Relaxed structures from a DFT study of Mg on Ga's site at the extrinsic stacking fault on (111) in GaAs (F-43m)

They can include metastable forms, forms that only their symmetry keeps from distorting, and reference structures, such as a clean host or a free molecule. Many lattices were held, and may come from another functional. Learned potentials proposed many of the starting structures, and made any amorphous part.

A periodic cell with the fault and a point defect at one site (84 As, 83 Ga and 1 Mg atoms, charge -1), relaxed in r2SCAN:
168
Lattice="12.0318 -6.9465 0 0 13.8931 0 0 0 22.9622" pbc="T T T"
As 6.015 -3.473 2.432
As 10.034 -3.481 2.427
As 4.003 -0.004 2.427
As 8.023 -0.002 2.436
As 2 3.466 2.428
As 6.019 3.473 2.432
As 10.03 3.482 2.427
As 0.002 6.944 2.432
As 4.013 6.946 2.437
As 8.031 6.944 2.428
As 2.004 10.429 2.428
As 0 0 2.517
Ga 8.026 -4.633 3.242
Ga 6.009 -1.154 3.244
Ga 10.029 -1.168 3.244
Ga 4.009 2.312 3.241
Ga 8.031 2.32 3.243
Ga 2.007 5.779 3.244
Ga 6.026 5.792 3.244
Ga 0.001 9.266 3.241
Ga 4.003 9.267 3.244
Ga 1.99 -1.148 3.28
Ga 0.002 2.297 3.28
Ga 10.043 5.798 3.28
As 8.023 -4.632 5.705
As 2.021 -1.167 5.734
As 6.016 -1.161 5.707
As 10.029 -1.158 5.706
As 0 2.333 5.734
As 4.01 2.314 5.704
As 8.021 2.316 5.706
As 2.005 5.789 5.707
As 6.017 5.786 5.707
As 10.013 5.78 5.734
As 0.001 9.263 5.704
As 4.013 9.263 5.707
Ga 10.028 -5.789 6.536
Ga 4.02 -2.321 6.549
Ga 8.024 -2.315 6.527
Ga 2.006 1.158 6.535
Ga 6.017 1.156 6.527
Ga 10.027 1.158 6.526
Ga 0.001 4.641 6.548
Ga 4.011 4.631 6.527
Ga 8.014 4.626 6.548
Ga 2.007 8.105 6.527
Ga 6.018 8.102 6.527
Ga 0.001 11.578 6.535
As 10.025 -5.788 9.008
As 4.015 -2.319 9.017
As 8.022 -2.316 9.001
As 2.007 1.158 9.008
As 6.016 1.157 9
As 10.027 1.158 9
As 0 4.636 9.016
As 4.011 4.63 9.001
As 8.017 4.628 9.016
As 2.005 8.104 9.001
As 6.016 8.104 9.001
As 0 11.576 9.008
Ga 8.02 -4.631 9.827
Ga 2.005 -1.158 9.827
Ga 6.019 -1.156 9.827
Ga 10.023 -1.156 9.827
Ga 0 2.316 9.827
Ga 4.011 2.315 9.826
Ga 8.021 2.31 9.826
Ga 2.009 5.791 9.827
Ga 6.012 5.79 9.827
Ga 10.026 5.788 9.827
Ga 0 9.26 9.826
Ga 4.011 9.257 9.827
As 8.019 -4.63 12.279
As 2.005 -1.157 12.279
As 6.018 -1.155 12.278
As 10.023 -1.158 12.278
As 0 2.315 12.28
As 4.013 2.317 12.278
As 8.023 2.313 12.278
As 2.009 5.789 12.278
As 6.014 5.792 12.278
As 10.027 5.789 12.28
As 0 9.26 12.278
As 4.009 9.259 12.278
Ga 6.011 -3.471 13.1
Ga 10.026 -3.473 13.105
Ga 0 0 13.11
Ga 4.01 0 13.104
Ga 8.021 0 13.111
Ga 2.005 3.473 13.104
Ga 6.02 3.476 13.1
Ga 10.027 3.473 13.104
Ga 0 6.941 13.1
Ga 4.01 6.946 13.111
Ga 8.021 6.946 13.105
Ga 2.005 10.42 13.104
As 6.006 -3.467 15.564
As 10.027 -3.476 15.571
As 0 0.001 15.577
As 4.008 0.002 15.571
As 8.022 0 15.577
As 2.006 3.471 15.57
As 6.026 3.479 15.564
As 10.029 3.475 15.571
As 0.001 6.935 15.564
As 4.011 6.947 15.578
As 8.024 6.949 15.571
As 2.003 10.421 15.57
Ga 8.01 -4.623 16.382
Ga 2.005 -1.157 16.408
Ga 6.012 -1.154 16.398
Ga 10.027 -1.162 16.398
Ga 0.001 2.315 16.408
Ga 4.023 2.323 16.381
Ga 8.027 2.318 16.398
Ga 2.007 5.784 16.398
Ga 6.021 5.792 16.398
Ga 10.028 5.79 16.408
Ga 0.001 9.249 16.381
Ga 4.006 9.265 16.398
As 8.004 -4.621 18.823
As 10.027 -1.166 18.85
As 4.029 2.325 18.823
As 8.029 2.319 18.849
As 2.007 5.781 18.85
As 6.024 5.793 18.85
As 0.001 9.243 18.823
As 1.996 -1.152 18.856
As 6.009 -1.154 18.85
As 0 2.306 18.857
As 10.035 5.795 18.857
As 4.004 9.266 18.85
Ga 9.996 -5.77 19.675
Ga 4 -2.309 19.675
Ga 8.014 -2.314 19.667
Ga 2.037 1.176 19.674
Ga 6.022 1.165 19.667
Ga 10.031 1.15 19.667
Ga 0.001 4.62 19.676
Ga 4.021 4.632 19.667
Ga 8.032 4.636 19.675
Ga 2.003 8.097 19.667
Ga 6.012 8.111 19.667
Ga 0 11.542 19.674
As 9.965 -5.754 22.095
As 3.997 -2.307 22.129
As 8.002 -2.299 22.123
As 10.023 1.131 22.122
As 2.07 1.195 22.094
As 6.04 1.167 22.122
As 0.001 4.614 22.13
As 4.031 4.647 22.122
As 8.037 4.639 22.129
As 2.011 8.08 22.122
As 5.993 8.113 22.122
As 0 11.504 22.094
Ga 6.003 -3.465 22.933
Ga 9.996 -3.479 22.919
Mg 0.003 -0.001 22.941
Ga 4.023 0.03 22.919
Ga 8.022 0 22.938
Ga 10.048 3.448 22.919
Ga 2.038 3.469 22.92
Ga 6.032 3.481 22.932
Ga 0.002 6.93 22.933
Ga 4.011 6.946 22.938
Ga 8.011 6.976 22.92
Ga 1.987 10.396 22.92
